Relaxed surfaces of Zr8Ge8AsTe5Sb2 (Cmm2)

Miller indices refer to the conventional cell with roughly a = 10.8 Å, b = 10.9 Å, c = 8.5 Å. A slab's termination, or an adsorbate's site, needn't be the most stable one. Unless it was free, the lattice is the bulk crystal's, which may come from another functional.

A (001) slab (1 As, 8 Ge, 2 Sb, 5 Te and 8 Zr atoms), relaxed in RPBE with the first 8 atoms held:
24
Lattice="7.781 0 0 -0.0017 7.781 0 0 0 21.6186" pbc="T T F"
Ge 1.94 0 10.824
Ge 5.841 0 10.824
Ge -0.001 1.94 10.824
Ge 3.889 1.946 10.803
Ge 1.945 3.889 10.803
Ge 5.834 3.892 10.803
Ge -0.001 5.841 10.824
Ge 3.891 5.835 10.803
Te 3.891 0 7.33
Te -0.001 3.891 7.33
Te 3.89 3.891 7.351
As 0 0 7.958
Zr 5.864 1.917 8.612
Zr 1.915 5.864 8.612
Zr 1.921 1.922 8.652
Zr 5.858 5.859 8.652
Zr 0 0 12.98
Zr 3.891 0 13.016
Zr -0.001 3.891 13.016
Zr 3.89 3.891 12.981
Sb 1.945 1.945 14.04
Sb 5.835 5.836 14.04
Te 5.836 1.945 14.303
Te 1.944 5.836 14.303

A (001) slab with H added as an adsorbate (1 As, 8 Ge, 1 H, 2 Sb, 5 Te and 8 Zr atoms), relaxed in RPBE with the first 16 atoms held:
25
Lattice="7.781 0 0 -0.0017 7.781 0 0 0 21.6186" pbc="T T F"
Te 5.836 1.945 6.065
Te 1.944 5.836 6.065
Sb 1.945 1.945 6.328
Sb 5.835 5.836 6.328
Zr 0 0 7.389
Zr 3.891 0 7.353
Zr -0.001 3.891 7.353
Zr 3.89 3.891 7.387
Ge 1.94 0 9.545
Ge 5.841 0 9.545
Ge -0.001 1.94 9.545
Ge -0.001 5.841 9.545
Ge 3.889 1.946 9.565
Ge 1.945 3.889 9.565
Ge 5.834 3.892 9.565
Ge 3.891 5.835 9.565
Zr 1.933 1.933 11.718
Zr 5.849 1.931 11.744
Zr 1.93 5.85 11.743
Zr 5.847 5.848 11.718
As -0.001 7.78 12.609
Te 0 3.892 13.04
Te 3.888 3.892 13.014
Te 3.887 7.78 13.04
H 0 0 14.149

A (001) slab with H added as an adsorbate (1 As, 8 Ge, 1 H, 2 Sb, 5 Te and 8 Zr atoms), relaxed in RPBE with the first 16 atoms held:
25
Lattice="7.781 0 0 -0.0017 7.781 0 0 0 21.6186" pbc="T T F"
Te 3.891 0 6.08
Te -0.001 3.891 6.08
Te 3.89 3.891 6.101
As 0 0 6.708
Zr 1.921 1.922 7.402
Zr 5.864 1.917 7.362
Zr 1.915 5.864 7.362
Zr 5.858 5.859 7.402
Ge 1.94 0 9.574
Ge 5.841 0 9.574
Ge -0.001 1.94 9.574
Ge 3.889 1.946 9.553
Ge 1.945 3.889 9.553
Ge 5.834 3.892 9.553
Ge -0.001 5.841 9.574
Ge 3.891 5.835 9.553
Zr 0.015 0.014 11.737
Zr 3.865 3.866 11.727
Zr 3.874 0.024 11.752
Zr 0.023 3.874 11.752
Sb 1.938 1.938 12.873
Sb 5.827 5.829 12.875
Te 5.83 1.945 13.036
Te 1.945 5.831 13.036
H 5.82 5.828 14.599

A (001) slab with OH added as an adsorbate (1 As, 8 Ge, 1 H, 1 O, 2 Sb, 5 Te and 8 Zr atoms), relaxed in RPBE with the first 16 atoms held:
26
Lattice="7.781 0 0 -0.0017 7.781 0 0 0 21.6186" pbc="T T F"
Te 5.836 1.945 6.065
Te 1.944 5.836 6.065
Sb 1.945 1.945 6.328
Sb 5.835 5.836 6.328
Zr 0 0 7.389
Zr 3.891 0 7.353
Zr -0.001 3.891 7.353
Zr 3.89 3.891 7.387
Ge 1.94 0 9.545
Ge 5.841 0 9.545
Ge -0.001 1.94 9.545
Ge -0.001 5.841 9.545
Ge 3.889 1.946 9.565
Ge 1.945 3.889 9.565
Ge 5.834 3.892 9.565
Ge 3.891 5.835 9.565
Zr 1.938 1.943 11.713
Zr 5.849 1.933 11.745
Zr 1.935 5.842 11.739
Zr 5.844 5.844 11.718
As 0.002 7.78 12.532
Te 3.884 0 13.043
Te 0.004 3.891 13.041
Te 3.893 3.89 13.019
O 7.637 0.021 14.409
H 0.742 7.68 14.791

A (001) slab with OH added as an adsorbate (1 As, 8 Ge, 1 H, 1 O, 2 Sb, 5 Te and 8 Zr atoms), relaxed in RPBE with the first 16 atoms held:
26
Lattice="7.781 0 0 -0.0017 7.781 0 0 0 21.6186" pbc="T T F"
Te 3.891 0 6.08
Te -0.001 3.891 6.08
Te 3.89 3.891 6.101
As 0 0 6.708
Zr 1.921 1.922 7.402
Zr 5.864 1.917 7.362
Zr 1.915 5.864 7.362
Zr 5.858 5.859 7.402
Ge 1.94 0 9.574
Ge 5.841 0 9.574
Ge -0.001 1.94 9.574
Ge 3.889 1.946 9.553
Ge 1.945 3.889 9.553
Ge 5.834 3.892 9.553
Ge -0.001 5.841 9.574
Ge 3.891 5.835 9.553
Zr 0.026 0.026 11.738
Zr 3.858 3.858 11.734
Zr 3.857 0.037 11.753
Zr 0.036 3.857 11.753
Sb 5.831 5.832 12.784
Sb 1.939 1.939 12.921
Te 5.833 1.943 13.051
Te 1.942 5.833 13.051
O 5.732 5.734 14.822
H 6.363 6.364 15.211
